Relaxed structures from a DFT study of a neutral In atom on Ga's site in clean GaN(0001)-2×2 with Ga adatoms

They can include metastable forms and reference structures, such as a clean host or a free molecule. Learned potentials proposed many of the starting structures, and made any amorphous part.

A slab (B3F9Ga62H9InN60), relaxed in r2SCAN+rVV10 with the first 45 atoms held:
144
Lattice="11.0051 0 0 -5.5026 9.5307 0 0 0 27.5" pbc="T T F"
F 0.544 0.077 6
F 2.546 1.078 6
F 7.915 2.021 6
F 6.047 3.254 6
F 8.049 4.255 6
F 2.412 5.198 6
F 0.545 6.431 6
F 2.546 7.432 6
F -3.091 8.375 6
B 1.834 0 6.457
B 7.337 3.177 6.457
B 1.834 6.354 6.457
H 7.337 0 6.987
H -0.917 1.588 6.987
H 4.586 1.588 6.987
H 1.834 3.177 6.987
H -0.917 4.765 6.987
H 4.585 4.765 6.987
H -3.668 6.354 6.987
H -0.917 7.942 6.987
H 4.585 7.942 6.987
N 1.834 0 7.997
N 7.337 0 7.997
N -0.917 1.588 7.997
N 4.586 1.588 7.997
N 1.834 3.177 7.997
N 7.337 3.177 7.997
N -0.917 4.765 7.997
N 4.585 4.765 7.997
N -3.668 6.354 7.997
N 1.834 6.354 7.997
N -0.917 7.942 7.997
N 4.585 7.942 7.997
Ga 3.668 0 8.635
Ga 9.171 0 8.635
Ga 0.917 1.588 8.635
Ga 6.42 1.588 8.635
Ga -1.834 3.177 8.635
Ga 3.668 3.177 8.635
Ga 0.917 4.765 8.635
Ga 6.42 4.765 8.635
Ga -1.834 6.354 8.635
Ga 3.668 6.354 8.635
Ga -4.585 7.942 8.635
Ga 0.917 7.942 8.635
N 3.675 0 10.579
N 9.17 0.001 10.571
N 0.914 1.594 10.575
N 6.417 1.583 10.579
N -1.828 3.177 10.579
N 3.668 3.177 10.571
N 0.915 4.759 10.579
N 6.416 4.771 10.575
N -1.834 6.355 10.571
N 3.675 6.353 10.579
N 0.913 7.948 10.575
N 6.417 7.937 10.579
Ga 1.834 0.003 11.214
Ga -0.913 1.59 11.229
Ga 4.586 1.587 11.23
Ga 1.832 3.174 11.23
Ga 7.335 3.179 11.214
Ga -0.916 4.764 11.228
Ga 4.589 4.766 11.23
Ga 1.832 6.356 11.212
Ga 7.334 6.351 11.229
Ga -0.914 7.944 11.23
Ga 4.586 7.941 11.228
Ga 1.831 9.529 11.23
N 1.833 0.005 13.163
N -0.911 1.587 13.169
N 4.585 1.59 13.169
N 1.834 3.172 13.172
N 7.333 3.181 13.163
N -0.918 4.767 13.167
N 4.59 4.763 13.172
N 7.335 6.348 13.169
N 1.831 6.36 13.16
N -0.913 7.943 13.172
N 4.585 7.944 13.167
N 1.832 9.527 13.172
Ga 3.667 0 13.811
Ga 9.17 0.003 13.809
Ga 0.918 1.587 13.835
Ga 6.421 1.59 13.811
Ga 3.668 3.177 13.816
Ga 9.168 3.175 13.804
Ga 0.921 4.767 13.804
Ga 6.42 4.764 13.835
Ga -1.836 6.356 13.809
Ga 3.665 6.352 13.804
Ga -4.582 7.944 13.804
Ga 0.918 7.941 13.834
N 9.168 0.006 15.742
N 6.422 1.589 15.749
N 9.168 3.172 15.739
N 0.923 4.767 15.739
N 3.664 6.35 15.739
N -1.838 6.359 15.742
N -4.579 7.942 15.739
N -1.836 9.53 15.749
N 0.916 1.588 15.799
N 3.667 3.179 15.752
N 6.42 4.766 15.8
N 0.918 7.941 15.8
Ga 7.353 0.025 16.41
Ga 4.586 1.588 16.412
Ga 10.057 1.589 16.412
Ga 1.847 3.204 16.41
Ga 7.353 3.152 16.41
Ga -0.917 4.765 16.386
Ga 4.556 4.768 16.41
Ga 1.85 6.327 16.412
Ga -3.654 6.381 16.412
Ga -0.947 7.941 16.41
Ga 4.586 7.942 16.386
Ga -3.655 9.504 16.411
N 4.586 1.589 18.296
N -0.917 4.765 18.255
N 4.586 7.942 18.255
N 7.354 0.022 18.379
N 10.058 1.589 18.383
N 1.844 3.203 18.379
N 7.354 3.156 18.378
N 4.558 4.77 18.378
N 1.849 6.328 18.383
N -3.654 6.38 18.383
N -0.944 7.939 18.378
N -3.658 9.505 18.379
Ga 0.916 1.589 18.701
Ga 6.42 4.767 18.701
Ga 0.918 7.941 18.701
Ga 3.674 0.009 19.141
Ga 6.41 1.589 19.14
Ga -1.82 3.202 19.135
Ga 3.674 3.168 19.137
Ga 0.889 4.766 19.136
Ga -1.82 6.33 19.134
Ga 3.682 6.379 19.135
Ga 6.392 7.943 19.135
Ga 3.683 9.507 19.135
Ga -0.918 4.765 20.788
Ga 4.586 7.942 20.788
In 4.585 1.591 21.043

A slab (B3F9Ga62H9InN60), relaxed in r2SCAN+rVV10 with the first 45 atoms held:
144
Lattice="11.0051 0 0 -5.5026 9.5307 0 0 0 27.5" pbc="T T F"
F 0.544 0.077 6
F 2.546 1.078 6
F 7.915 2.021 6
F 6.047 3.254 6
F 8.049 4.255 6
F 2.412 5.198 6
F 0.545 6.431 6
F 2.546 7.432 6
F -3.091 8.375 6
B 1.834 0 6.457
B 7.337 3.177 6.457
B 1.834 6.354 6.457
H 7.337 0 6.987
H -0.917 1.588 6.987
H 4.586 1.588 6.987
H 1.834 3.177 6.987
H -0.917 4.765 6.987
H 4.585 4.765 6.987
H -3.668 6.354 6.987
H -0.917 7.942 6.987
H 4.585 7.942 6.987
N 1.834 0 7.997
N 7.337 0 7.997
N -0.917 1.588 7.997
N 4.586 1.588 7.997
N 1.834 3.177 7.997
N 7.337 3.177 7.997
N -0.917 4.765 7.997
N 4.585 4.765 7.997
N -3.668 6.354 7.997
N 1.834 6.354 7.997
N -0.917 7.942 7.997
N 4.585 7.942 7.997
Ga 3.668 0 8.635
Ga 9.171 0 8.635
Ga 0.917 1.588 8.635
Ga 6.42 1.588 8.635
Ga -1.834 3.177 8.635
Ga 3.668 3.177 8.635
Ga 0.917 4.765 8.635
Ga 6.42 4.765 8.635
Ga -1.834 6.354 8.635
Ga 3.668 6.354 8.635
Ga -4.585 7.942 8.635
Ga 0.917 7.942 8.635
N 3.675 0.001 10.579
N 9.17 0.001 10.57
N 0.914 1.595 10.575
N 6.416 1.583 10.579
N -1.829 3.177 10.578
N 3.668 3.177 10.571
N 0.916 4.759 10.579
N 6.415 4.771 10.575
N -1.834 6.355 10.57
N 3.675 6.352 10.579
N 0.914 7.948 10.575
N 6.418 7.937 10.578
Ga 1.833 0.003 11.214
Ga -0.913 1.59 11.228
Ga 4.586 1.589 11.232
Ga 1.833 3.174 11.233
Ga 7.334 3.179 11.214
Ga -0.915 4.764 11.227
Ga 4.588 4.765 11.233
Ga 1.833 6.356 11.213
Ga 7.333 6.351 11.228
Ga -0.914 7.945 11.229
Ga 4.586 7.94 11.227
Ga 1.83 9.529 11.229
N 1.832 0.007 13.162
N -0.911 1.588 13.168
N 4.584 1.591 13.172
N 1.836 3.171 13.175
N 7.332 3.182 13.162
N -0.916 4.766 13.165
N 4.589 4.761 13.175
N 7.334 6.348 13.168
N 1.832 6.358 13.161
N -0.913 7.944 13.17
N 4.585 7.942 13.165
N 1.831 9.527 13.17
Ga 3.665 0.001 13.81
Ga 9.17 0.002 13.803
Ga 0.918 1.588 13.837
Ga 6.421 1.591 13.81
Ga 3.668 3.177 13.829
Ga 9.167 3.176 13.802
Ga 0.922 4.765 13.808
Ga 6.419 4.765 13.837
Ga -1.835 6.355 13.803
Ga 3.666 6.35 13.808
Ga -4.582 7.945 13.802
Ga 0.918 7.94 13.83
N 9.169 0.004 15.734
N 6.424 1.591 15.748
N 9.166 3.174 15.737
N 0.924 4.764 15.742
N 3.666 6.347 15.742
N -1.836 6.358 15.734
N -4.58 7.945 15.737
N -1.838 9.528 15.748
N 0.914 1.589 15.803
N 3.668 3.177 15.769
N 6.42 4.769 15.803
N 0.918 7.941 15.795
Ga 7.355 0.023 16.4
Ga 4.587 1.586 16.421
Ga 10.051 1.589 16.404
Ga 1.848 3.203 16.434
Ga 7.352 3.156 16.407
Ga -0.917 4.766 16.383
Ga 4.556 4.766 16.434
Ga 1.85 6.326 16.408
Ga -3.651 6.386 16.404
Ga -0.946 7.938 16.399
Ga 4.585 7.942 16.383
Ga -3.658 9.507 16.407
N 4.633 1.506 18.293
N -0.942 4.773 18.254
N 4.591 7.968 18.254
N 7.37 0.01 18.369
N 10.03 1.589 18.373
N 1.768 3.205 18.385
N 7.349 3.163 18.386
N 4.594 4.837 18.385
N 1.848 6.33 18.379
N -3.64 6.404 18.373
N -0.942 7.918 18.369
N -3.662 9.513 18.386
Ga 0.882 1.586 18.691
Ga 6.439 4.795 18.691
Ga 0.918 7.941 18.691
Ga 6.422 1.578 19.079
Ga -1.821 3.205 19.135
Ga 0.861 4.778 19.123
Ga -1.826 6.331 19.133
Ga 3.686 6.409 19.123
Ga 6.389 7.945 19.136
Ga -1.826 9.523 19.079
Ga 3.684 9.513 19.133
In 3.661 3.19 19.519
Ga -0.931 4.775 20.794
Ga 4.584 7.959 20.794
Ga 4.783 1.246 20.882

A slab (B3F9Ga62H9InN60), relaxed in r2SCAN+rVV10 with the first 45 atoms held:
144
Lattice="11.0051 0 0 -5.5026 9.5307 0 0 0 27.5" pbc="T T F"
F 0.544 0.077 6
F 2.546 1.078 6
F 7.915 2.021 6
F 6.047 3.254 6
F 8.049 4.255 6
F 2.412 5.198 6
F 0.545 6.431 6
F 2.546 7.432 6
F -3.091 8.375 6
B 1.834 0 6.457
B 7.337 3.177 6.457
B 1.834 6.354 6.457
H 7.337 0 6.987
H -0.917 1.588 6.987
H 4.586 1.588 6.987
H 1.834 3.177 6.987
H -0.917 4.765 6.987
H 4.585 4.765 6.987
H -3.668 6.354 6.987
H -0.917 7.942 6.987
H 4.585 7.942 6.987
N 1.834 0 7.997
N 7.337 0 7.997
N -0.917 1.588 7.997
N 4.586 1.588 7.997
N 1.834 3.177 7.997
N 7.337 3.177 7.997
N -0.917 4.765 7.997
N 4.585 4.765 7.997
N -3.668 6.354 7.997
N 1.834 6.354 7.997
N -0.917 7.942 7.997
N 4.585 7.942 7.997
Ga 3.668 0 8.635
Ga 9.171 0 8.635
Ga 0.917 1.588 8.635
Ga 6.42 1.588 8.635
Ga -1.834 3.177 8.635
Ga 3.668 3.177 8.635
Ga 0.917 4.765 8.635
Ga 6.42 4.765 8.635
Ga -1.834 6.354 8.635
Ga 3.668 6.354 8.635
Ga -4.585 7.942 8.635
Ga 0.917 7.942 8.635
N 3.675 0 10.579
N 9.17 0.001 10.57
N 0.914 1.594 10.574
N 6.417 1.583 10.579
N -1.828 3.177 10.579
N 3.668 3.178 10.57
N 0.915 4.76 10.579
N 6.416 4.771 10.576
N -1.834 6.354 10.571
N 3.675 6.354 10.579
N 0.914 7.948 10.576
N 6.417 7.936 10.579
Ga 1.832 0.003 11.213
Ga -0.913 1.59 11.23
Ga 4.586 1.587 11.229
Ga 1.831 3.174 11.23
Ga 7.336 3.179 11.213
Ga -0.916 4.764 11.229
Ga 4.589 4.767 11.23
Ga 1.833 6.356 11.213
Ga 7.334 6.352 11.23
Ga -0.914 7.944 11.23
Ga 4.587 7.942 11.229
Ga 1.832 9.528 11.23
N 1.831 0.006 13.16
N -0.911 1.587 13.169
N 4.583 1.59 13.169
N 1.832 3.171 13.169
N 7.334 3.182 13.163
N -0.917 4.765 13.169
N 4.59 4.765 13.171
N 7.335 6.349 13.171
N 1.832 6.359 13.163
N -0.912 7.941 13.171
N 4.586 7.945 13.169
N 1.832 9.526 13.171
Ga 9.171 0.006 13.812
Ga 0.918 1.587 13.842
Ga 6.421 1.59 13.803
Ga 3.663 3.18 13.812
Ga 9.169 3.172 13.807
Ga 0.923 4.764 13.807
Ga 6.42 4.764 13.834
Ga -1.834 6.354 13.808
Ga 3.667 6.354 13.804
Ga -4.58 7.947 13.807
Ga 0.918 7.941 13.834
Ga -1.841 9.528 13.807
N 9.168 0.009 15.745
N 6.421 1.589 15.742
N 3.661 3.184 15.745
N 9.168 3.168 15.742
N 0.926 4.763 15.742
N -1.835 6.355 15.745
N 3.667 6.353 15.743
N -4.576 7.945 15.742
N -1.842 9.524 15.742
N 0.917 1.588 15.798
N 6.42 4.765 15.802
N 0.917 7.942 15.803
Ga 7.352 0.029 16.405
Ga 4.576 1.588 16.375
Ga 10.079 1.589 16.441
Ga 7.352 3.148 16.405
Ga 1.838 3.185 16.441
Ga -0.912 4.756 16.374
Ga 4.553 4.767 16.404
Ga 1.851 6.326 16.405
Ga -3.652 6.382 16.405
Ga -0.95 7.942 16.404
Ga 4.591 7.951 16.375
Ga -3.664 9.523 16.441
N 4.569 1.588 18.255
N -0.909 4.751 18.255
N 4.594 7.956 18.255
N 7.321 0.028 18.386
N 9.965 1.589 18.368
N 7.321 3.149 18.386
N 1.896 3.284 18.369
N 4.569 4.794 18.386
N -3.637 6.354 18.385
N 1.867 6.353 18.386
N -0.934 7.915 18.385
N -3.607 9.424 18.369
Ga 6.419 4.765 18.692
Ga 0.917 7.942 18.691
Ga 6.357 1.589 19.118
Ga 3.687 3.185 19.1
Ga 9.155 3.19 19.1
Ga 0.914 4.786 19.101
Ga -1.804 6.3 19.116
Ga 3.7 6.408 19.117
Ga 6.417 7.922 19.101
Ga -1.815 9.523 19.1
Ga 3.652 9.519 19.099
In 0.917 1.589 19.273
Ga 4.5 1.589 20.779
Ga -0.876 4.692 20.778
Ga 4.627 8.016 20.779

A slab (B3F9Ga62H9InN60), relaxed in r2SCAN+rVV10 with the first 45 atoms held:
144
Lattice="11.0051 0 0 -5.5026 9.5307 0 0 0 27.5" pbc="T T F"
F 0.544 0.077 6
F 2.546 1.078 6
F 7.915 2.021 6
F 6.047 3.254 6
F 8.049 4.255 6
F 2.412 5.198 6
F 0.545 6.431 6
F 2.546 7.432 6
F -3.091 8.375 6
B 1.834 0 6.457
B 7.337 3.177 6.457
B 1.834 6.354 6.457
H 7.337 0 6.987
H -0.917 1.588 6.987
H 4.586 1.588 6.987
H 1.834 3.177 6.987
H -0.917 4.765 6.987
H 4.585 4.765 6.987
H -3.668 6.354 6.987
H -0.917 7.942 6.987
H 4.585 7.942 6.987
N 1.834 0 7.997
N 7.337 0 7.997
N -0.917 1.588 7.997
N 4.586 1.588 7.997
N 1.834 3.177 7.997
N 7.337 3.177 7.997
N -0.917 4.765 7.997
N 4.585 4.765 7.997
N -3.668 6.354 7.997
N 1.834 6.354 7.997
N -0.917 7.942 7.997
N 4.585 7.942 7.997
Ga 3.668 0 8.635
Ga 9.171 0 8.635
Ga 0.917 1.588 8.635
Ga 6.42 1.588 8.635
Ga -1.834 3.177 8.635
Ga 3.668 3.177 8.635
Ga 0.917 4.765 8.635
Ga 6.42 4.765 8.635
Ga -1.834 6.354 8.635
Ga 3.668 6.354 8.635
Ga -4.585 7.942 8.635
Ga 0.917 7.942 8.635
N 3.675 0.001 10.583
N 9.172 0.001 10.57
N 0.911 1.594 10.573
N 6.416 1.583 10.583
N -1.826 3.176 10.578
N 3.668 3.177 10.575
N 0.914 4.762 10.578
N 6.417 4.773 10.573
N -1.836 6.353 10.57
N 3.673 6.355 10.578
N 0.915 7.946 10.573
N 6.417 7.935 10.578
Ga 1.828 0.002 11.21
Ga -0.914 1.59 11.233
Ga 4.586 1.587 11.241
Ga 1.826 3.175 11.226
Ga 7.338 3.183 11.21
Ga -0.916 4.764 11.229
Ga 4.591 4.771 11.226
Ga 1.833 6.356 11.216
Ga 7.334 6.352 11.233
Ga -0.912 7.939 11.226
Ga 4.586 7.941 11.229
Ga 1.834 9.524 11.226
N 1.819 0.004 13.155
N -0.912 1.588 13.175
N 4.585 1.59 13.198
N 1.82 3.173 13.164
N 7.341 3.192 13.155
N -0.918 4.767 13.167
N 4.595 4.776 13.164
N 7.335 6.349 13.175
N 1.831 6.359 13.167
N -0.907 7.93 13.164
N 4.585 7.944 13.167
N 1.839 9.516 13.164
Ga 9.174 0 13.816
Ga 0.919 1.587 13.842
Ga 6.452 1.59 13.789
Ga -1.833 3.177 13.811
Ga 3.653 3.204 13.794
Ga 0.916 4.77 13.811
Ga 6.42 4.763 13.842
Ga -1.836 6.351 13.816
Ga 3.665 6.357 13.811
Ga 0.917 7.942 13.841
Ga 6.419 7.941 13.811
Ga -1.852 9.504 13.789
N 6.575 1.589 15.708
N -1.811 3.178 15.748
N 3.591 3.311 15.712
N 0.905 4.786 15.748
N 3.656 6.375 15.748
N 6.407 7.923 15.748
N -1.913 9.397 15.708
N 9.194 0 15.751
N 0.926 1.589 15.814
N 6.415 4.757 15.814
N -1.846 6.334 15.751
N 0.912 7.95 15.815
Ga 7.39 0.014 16.43
In 4.586 1.588 16.406
Ga 10.065 1.589 16.42
Ga 1.818 3.231 16.43
Ga 7.391 3.164 16.43
Ga -0.917 4.765 16.403
Ga 4.547 4.806 16.43
Ga 1.845 6.334 16.42
Ga -3.658 6.374 16.421
Ga -0.956 7.903 16.43
Ga 4.585 7.942 16.403
Ga -3.684 9.478 16.43
N -0.917 4.765 18.274
N 4.585 7.942 18.274
N 7.35 0.029 18.408
N 4.585 1.589 18.445
N 10.06 1.589 18.393
N 7.35 3.148 18.408
N 1.852 3.203 18.408
N 4.554 4.763 18.408
N 1.848 6.33 18.394
N -3.655 6.378 18.394
N -0.949 7.946 18.408
N -3.65 9.505 18.408
Ga 0.918 1.589 18.715
Ga 6.419 4.765 18.715
Ga 0.916 7.944 18.715
Ga 3.669 0.001 19.227
Ga 6.418 1.589 19.227
Ga -1.816 3.199 19.155
Ga 3.669 3.177 19.226
Ga 0.889 4.77 19.156
Ga -1.824 6.328 19.154
Ga 3.678 6.381 19.155
Ga 6.391 7.938 19.156
Ga 3.686 9.509 19.154
Ga -0.918 4.766 20.809
Ga 4.585 7.943 20.809
Ga 4.585 1.589 20.896

A slab (B3F9Ga62H9InN60), relaxed in r2SCAN+rVV10 with the first 45 atoms held:
144
Lattice="11.0051 0 0 -5.5026 9.5307 0 0 0 27.5" pbc="T T F"
F 0.544 0.077 6
F 2.546 1.078 6
F 7.915 2.021 6
F 6.047 3.254 6
F 8.049 4.255 6
F 2.412 5.198 6
F 0.545 6.431 6
F 2.546 7.432 6
F -3.091 8.375 6
B 1.834 0 6.457
B 7.337 3.177 6.457
B 1.834 6.354 6.457
H 7.337 0 6.987
H -0.917 1.588 6.987
H 4.586 1.588 6.987
H 1.834 3.177 6.987
H -0.917 4.765 6.987
H 4.585 4.765 6.987
H -3.668 6.354 6.987
H -0.917 7.942 6.987
H 4.585 7.942 6.987
N 1.834 0 7.997
N 7.337 0 7.997
N -0.917 1.588 7.997
N 4.586 1.588 7.997
N 1.834 3.177 7.997
N 7.337 3.177 7.997
N -0.917 4.765 7.997
N 4.585 4.765 7.997
N -3.668 6.354 7.997
N 1.834 6.354 7.997
N -0.917 7.942 7.997
N 4.585 7.942 7.997
Ga 3.668 0 8.635
Ga 9.171 0 8.635
Ga 0.917 1.588 8.635
Ga 6.42 1.588 8.635
Ga -1.834 3.177 8.635
Ga 3.668 3.177 8.635
Ga 0.917 4.765 8.635
Ga 6.42 4.765 8.635
Ga -1.834 6.354 8.635
Ga 3.668 6.354 8.635
Ga -4.585 7.942 8.635
Ga 0.917 7.942 8.635
N 9.17 -0.001 10.57
N 0.914 1.595 10.579
N 6.419 1.583 10.578
N -1.829 3.176 10.577
N 3.667 3.177 10.574
N 0.915 4.759 10.582
N 6.418 4.77 10.574
N -1.835 6.356 10.57
N 3.675 6.355 10.577
N 0.912 7.949 10.574
N 6.416 7.936 10.578
N -1.827 9.529 10.577
Ga 1.834 0 11.211
Ga -0.917 1.59 11.228
Ga 4.588 1.584 11.226
Ga 1.831 3.174 11.24
Ga 7.336 3.179 11.216
Ga -0.92 4.764 11.226
Ga 4.591 4.769 11.226
Ga 1.834 6.359 11.21
Ga 7.334 6.351 11.23
Ga -0.914 7.944 11.232
Ga 4.586 7.941 11.23
Ga 1.832 9.528 11.23
N 4.59 1.582 13.163
N 10.086 1.587 13.166
N 1.833 3.173 13.194
N 7.335 3.181 13.166
N -0.927 4.767 13.163
N 4.596 4.771 13.165
N 7.335 6.349 13.169
N 1.834 6.367 13.156
N -0.913 7.942 13.175
N 4.585 7.943 13.171
N -3.668 9.529 13.157
N 1.833 9.525 13.17
Ga 3.664 0 13.813
Ga 9.168 0 13.813
Ga 0.908 1.57 13.828
Ga 6.426 1.588 13.809
Ga 3.688 3.178 13.8
Ga 9.17 3.174 13.813
Ga 0.909 4.785 13.795
Ga 6.424 4.764 13.837
Ga -1.839 6.358 13.814
Ga 3.665 6.35 13.809
Ga -4.583 7.941 13.808
Ga 0.917 7.944 13.837
N 6.449 1.583 15.746
N 3.801 3.18 15.717
N 0.853 4.882 15.713
N -1.854 6.377 15.749
N 6.417 7.924 15.745
N 3.653 9.519 15.747
N 3.659 0.003 15.755
N 0.855 1.479 15.774
N -1.827 3.17 15.754
N 6.443 4.768 15.804
N 3.66 6.341 15.75
N 0.908 7.964 15.805
Ga 7.354 0.023 16.417
Ga 4.622 1.575 16.404
Ga 10.04 1.565 16.428
Ga 7.359 3.15 16.416
Ga -0.947 4.79 16.404
Ga 4.591 4.776 16.42
Ga -3.658 6.38 16.417
Ga 1.84 6.363 16.42
Ga -0.952 7.949 16.416
Ga 4.583 7.937 16.391
Ga -3.665 9.477 16.428
In 1.852 3.21 16.513
N 4.578 1.592 18.28
N -0.909 4.761 18.28
N 4.582 7.935 18.264
N 7.352 0.014 18.385
N 10.055 1.582 18.405
N 7.353 3.147 18.391
N 4.553 4.755 18.402
N 1.841 6.32 18.403
N -3.664 6.374 18.386
N -0.951 7.941 18.391
N -3.657 9.498 18.405
N 1.837 3.181 18.672
Ga 6.42 4.758 18.715
Ga 0.911 7.939 18.714
Ga 0.897 1.554 18.821
Ga 3.684 0.025 19.143
Ga 6.408 1.576 19.145
Ga -1.819 3.203 19.143
Ga -1.838 6.337 19.144
Ga 3.679 6.372 19.141
Ga 6.386 7.93 19.146
Ga 3.674 9.495 19.145
Ga 3.726 3.149 19.246
Ga 0.865 4.801 19.247
Ga 4.65 1.534 20.829
Ga -0.997 4.794 20.828
Ga 4.581 7.935 20.801

A slab (B3F9Ga62H9InN60), relaxed in r2SCAN+rVV10 with the first 45 atoms held:
144
Lattice="11.0051 0 0 -5.5026 9.5307 0 0 0 27.5" pbc="T T F"
F 0.544 0.077 6
F 2.546 1.078 6
F 7.915 2.021 6
F 6.047 3.254 6
F 8.049 4.255 6
F 2.412 5.198 6
F 0.545 6.431 6
F 2.546 7.432 6
F -3.091 8.375 6
B 1.834 0 6.457
B 7.337 3.177 6.457
B 1.834 6.354 6.457
H 7.337 0 6.987
H -0.917 1.588 6.987
H 4.586 1.588 6.987
H 1.834 3.177 6.987
H -0.917 4.765 6.987
H 4.585 4.765 6.987
H -3.668 6.354 6.987
H -0.917 7.942 6.987
H 4.585 7.942 6.987
N 1.834 0 7.997
N 7.337 0 7.997
N -0.917 1.588 7.997
N 4.586 1.588 7.997
N 1.834 3.177 7.997
N 7.337 3.177 7.997
N -0.917 4.765 7.997
N 4.585 4.765 7.997
N -3.668 6.354 7.997
N 1.834 6.354 7.997
N -0.917 7.942 7.997
N 4.585 7.942 7.997
Ga 3.668 0 8.635
Ga 9.171 0 8.635
Ga 0.917 1.588 8.635
Ga 6.42 1.588 8.635
Ga -1.834 3.177 8.635
Ga 3.668 3.177 8.635
Ga 0.917 4.765 8.635
Ga 6.42 4.765 8.635
Ga -1.834 6.354 8.635
Ga 3.668 6.354 8.635
Ga -4.585 7.942 8.635
Ga 0.917 7.942 8.635
N 9.17 0.001 10.571
N 0.906 1.585 10.57
N 6.429 1.581 10.574
N -1.828 3.177 10.583
N 3.668 3.178 10.59
N 0.907 4.769 10.574
N 6.428 4.773 10.57
N -1.834 6.355 10.571
N 3.67 6.365 10.574
N 0.914 7.948 10.579
N 6.417 7.937 10.583
N -1.832 9.519 10.574
Ga 1.833 0.003 11.22
Ga 4.6 1.564 11.21
Ga 10.086 1.588 11.236
Ga 1.804 3.174 11.212
Ga 7.335 3.179 11.219
Ga -0.922 4.766 11.235
Ga 4.602 4.79 11.212
Ga -3.667 6.355 11.236
Ga 1.833 6.356 11.22
Ga -0.912 7.938 11.236
Ga 4.588 7.947 11.235
Ga 1.835 9.524 11.236
N 4.659 1.461 13.13
N 1.683 3.171 13.133
N 4.666 4.894 13.133
N 1.835 0.013 13.174
N 10.066 1.583 13.179
N 7.325 3.182 13.174
N -0.944 4.771 13.177
N -3.653 6.37 13.179
N 1.836 6.351 13.175
N -0.902 7.916 13.179
N 4.594 7.969 13.177
N 1.849 9.505 13.179
Ga 9.169 0.002 13.828
Ga 0.88 1.575 13.85
Ga 6.452 1.564 13.82
In 3.667 3.18 13.831
Ga 9.16 3.175 13.819
Ga 0.883 4.779 13.821
Ga 6.449 4.79 13.85
Ga -1.836 6.356 13.829
Ga 3.674 6.39 13.821
Ga 0.921 7.935 13.848
Ga -4.579 7.95 13.819
Ga -1.829 9.491 13.82
N 9.168 0.006 15.765
N 0.915 1.592 15.822
N 6.424 1.587 15.762
N 9.164 3.173 15.759
N 0.921 4.763 15.764
N 6.418 4.769 15.823
N 3.668 6.349 15.764
N -1.838 6.36 15.765
N -4.578 7.946 15.759
N 0.919 7.939 15.82
N -1.835 9.526 15.762
N 3.664 3.185 15.931
Ga 7.353 0.024 16.435
Ga 10.055 1.591 16.435
Ga 7.348 3.152 16.434
Ga -0.922 4.765 16.412
Ga 1.851 6.325 16.434
Ga -3.654 6.383 16.435
Ga -0.946 7.94 16.435
Ga 4.588 7.946 16.412
Ga -3.653 9.509 16.434
Ga 4.596 1.57 16.453
Ga 1.826 3.205 16.483
Ga 4.565 4.786 16.483
N 4.594 1.573 18.318
N -0.916 4.763 18.283
N 4.587 7.94 18.283
N 7.353 0.022 18.408
N 10.057 1.588 18.405
N 7.351 3.149 18.41
N 1.852 6.324 18.41
N -3.653 6.381 18.406
N -0.943 7.939 18.407
N -3.651 9.504 18.41
N 1.836 3.197 18.454
N 4.567 4.773 18.454
Ga 0.911 1.578 18.747
Ga 6.432 4.766 18.747
Ga 0.92 7.938 18.724
Ga 3.683 0.011 19.18
Ga 6.403 1.582 19.18
Ga 3.686 3.147 19.179
Ga -1.819 3.2 19.158
Ga 0.884 4.772 19.181
Ga -1.821 6.331 19.158
Ga 3.68 6.386 19.18
Ga 6.392 7.941 19.158
Ga 3.682 9.508 19.158
Ga 4.592 1.577 20.837
Ga -0.934 4.77 20.82
Ga 4.589 7.959 20.819
